Relaxed point defects in BaHgTe2Na2 (P-3m1)

Each is one defect in a periodic cell, named by the atoms that it adds and removes. Nearby atoms may have rearranged, and its site needn't be the most stable one. Unless it was free, the lattice is the bulk crystal's, which may come from another functional.

One Te vacancy (Ba12Hg12Na24Te23), relaxed in r2SCAN+rVV10:
71
Lattice="-10.4595 0 0 5.2298 -9.0582 0 0 0 24.1862" pbc="T T T"
Ba -2.564 -4.5 0.029
Ba 2.564 -4.5 0.029
Ba 0 -0.059 0.029
Ba -5.23 0 0.042
Te 0 -6.03 1.841
Te -7.853 -1.514 1.841
Te -2.607 -1.514 1.841
Na -2.603 -7.555 2.914
Na 2.603 -7.555 2.914
Na -5.23 -3.006 2.914
Na 0 -3.019 3.025
Hg -5.23 -8.882 3.814
Hg -7.692 -4.617 3.814
Hg -2.768 -4.617 3.814
Hg -5.23 0 4.045
Na -5.23 -6.039 5.025
Na 0 -5.981 5.083
Na -7.895 -1.539 5.083
Na -2.564 -1.539 5.083
Te -2.623 -7.544 6.134
Te 2.623 -7.544 6.134
Te -5.23 -3.029 6.134
Te 0 -3.019 6.192
Ba -5.23 -9.054 8.012
Ba -7.841 -4.531 8.012
Ba -2.618 -4.531 8.012
Ba -5.23 0 8.006
Te -5.23 -6.039 9.901
Te 0 -6.047 9.892
Te -7.837 -1.505 9.892
Te -2.622 -1.505 9.892
Na -2.613 -7.55 10.977
Na 2.613 -7.55 10.977
Na -5.23 -3.017 10.977
Na 0 -3.019 10.964
Hg -2.613 -4.528 12.07
Hg 2.613 -4.528 12.07
Hg -5.23 0 12.089
Hg 0 -0.002 12.07
Na -5.23 -6.039 13.163
Na 0 -6.037 13.161
Na -7.846 -1.511 13.161
Na -2.613 -1.511 13.161
Te -2.618 -7.546 14.268
Te 2.618 -7.546 14.268
Te -5.23 -3.023 14.268
Te 0 -3.019 14.269
Ba -2.616 -4.53 16.121
Ba 2.616 -4.53 16.121
Ba -5.23 0 16.108
Ba 0 0.001 16.121
Te -5.23 -6.039 17.998
Te 0 -6.048 18.006
Te -7.837 -1.505 18.006
Te -2.623 -1.505 18.006
Na -2.618 -7.547 19.085
Na 2.618 -7.547 19.085
Na -5.23 -3.023 19.085
Na 0 -3.019 19.067
Hg -2.613 -4.528 20.172
Hg 2.613 -4.528 20.172
Hg -5.23 0 20.21
Hg 0 -0.002 20.172
Na 0 -6.051 21.274
Na -5.23 -6.039 21.259
Na -7.834 -1.504 21.274
Na -2.625 -1.504 21.274
Te 0 -3.019 22.348
Te -2.638 -7.535 22.393
Te 2.638 -7.535 22.393
Te -5.23 -3.046 22.393
